Relaxed surfaces of ZnHgNa2Br4 (I-42m)

Miller indices refer to the conventional cell with roughly a = 7.4 Å, c = 9.3 Å. A slab's termination, or an adsorbate's site, needn't be the most stable one. Unless it was free, the lattice is the bulk crystal's, which may come from another functional.

A (101) slab (12 Br, 3 Hg, 6 Na and 3 Zn atoms), relaxed in r2SCAN with the first 11 atoms held:
24
Lattice="7.144 0 0 3.227 6.3737 0 0 0 31.5261" pbc="T T F"
Na 7.489 4.603 11.836
Br 2.992 3.485 12.313
Hg 0.69 0.424 13.312
Br 7.291 6.127 14.31
Na 4.262 2.619 14.787
Br 6.909 2.6 16.002
Zn 7.834 4.815 16.262
Br 3.084 4.64 16.523
Na 1.035 0.636 17.738
Br 6.909 5.892 18.214
Hg 4.607 2.831 19.213
Hg 6.498 4.048 6.871
Br 2.896 3.897 8.556
Na 0.404 0.058 9.535
Br 3.202 0.172 9.987
Zn 3.821 2.501 10.233
Br 6.247 2.437 10.444
Br 8.314 2.427 19.904
Na 6.954 4.874 21.019
Br 9.755 5.558 21.262
Zn 7.637 1.204 21.914
Na 3.628 3.008 22.179
Br 2.569 0.509 22.931
Br 6.362 2.848 23.108

A (110) slab (12 Br, 3 Hg, 6 Na and 3 Zn atoms), relaxed in r2SCAN with the first 12 atoms held:
24
Lattice="7.144 0 0 -0.6901 7.1106 0 0 0 30.6899" pbc="T T F"
Br 2.302 2.536 12.038
Na 3.572 0 12.7
Na -0.345 3.555 12.7
Br 5.529 6.091 13.362
Zn 0 0 15.345
Br 6.601 2.352 15.345
Hg 3.227 3.555 15.345
Br 1.703 6.797 15.345
Br 5.529 6.091 17.328
Na 3.572 0 17.99
Na -0.345 3.555 17.99
Br 2.302 2.536 18.652
Br 2.218 2.729 8.018
Na 0.349 4.776 8.551
Hg 6.523 0.235 8.741
Zn 3.172 3.575 10.027
Br 5.589 3.281 10.112
Br 2.462 5.91 10.154
Br 2.462 5.91 20.535
Br 5.589 3.281 20.578
Zn 3.172 3.575 20.663
Hg 6.523 0.235 21.949
Na 0.349 4.776 22.139
Br 2.218 2.729 22.672

A (101) slab (24 Br, 6 Hg, 12 Na and 6 Zn atoms), relaxed in r2SCAN with the first 26 atoms held:
48
Lattice="7.144 0 0 0.6901 12.7474 0 0 0 32.5248" pbc="T T F"
Na 4.262 1.771 11.836
Na 1.035 8.145 11.836
Br 1.234 5.278 12.313
Br 5.151 11.652 12.313
Hg 4.607 5.95 13.312
Hg 1.38 12.323 13.312
Br 5.532 2.637 14.31
Br 2.305 9.01 14.31
Na 1.035 3.754 14.787
Na 4.952 10.128 14.787
Br 2.214 1.384 16.002
Br 6.131 7.758 16.002
Zn 4.607 1.559 16.262
Zn 1.38 7.933 16.262
Br 2.305 5.718 16.523
Br 6.222 12.092 16.523
Na 4.952 5.738 17.738
Na 1.725 12.111 17.738
Br 5.151 2.871 18.214
Br 1.924 9.245 18.214
Hg 1.38 3.542 19.213
Hg 5.297 9.916 19.213
Br 2.305 0.229 20.212
Br 6.222 6.603 20.212
Na 4.952 1.347 20.689
Na 1.725 7.721 20.689
Hg 3.31 2.382 6.875
Br 1.579 5.534 8.561
Br 5.491 11.916 8.556
Na 0.916 12.404 9.587
Na 4.106 6.03 9.687
Br 5.515 3.587 9.989
Br 2.298 9.962 9.997
Zn 0.726 4.09 10.228
Zn 4.654 10.464 10.229
Br 5.707 8.277 10.421
Br 1.765 1.899 10.465
Br 6.884 11.918 22.046
Br 2.96 5.569 22.095
Zn 5.386 5.622 22.298
Zn 2.163 11.983 22.293
Br 5.996 3.288 22.534
Br 2.783 9.66 22.537
Na 1.668 3.133 22.835
Na 5.587 9.532 22.935
Br 2.375 0.652 23.961
Br 6.293 7.023 23.973
Hg 5.918 0.662 25.643
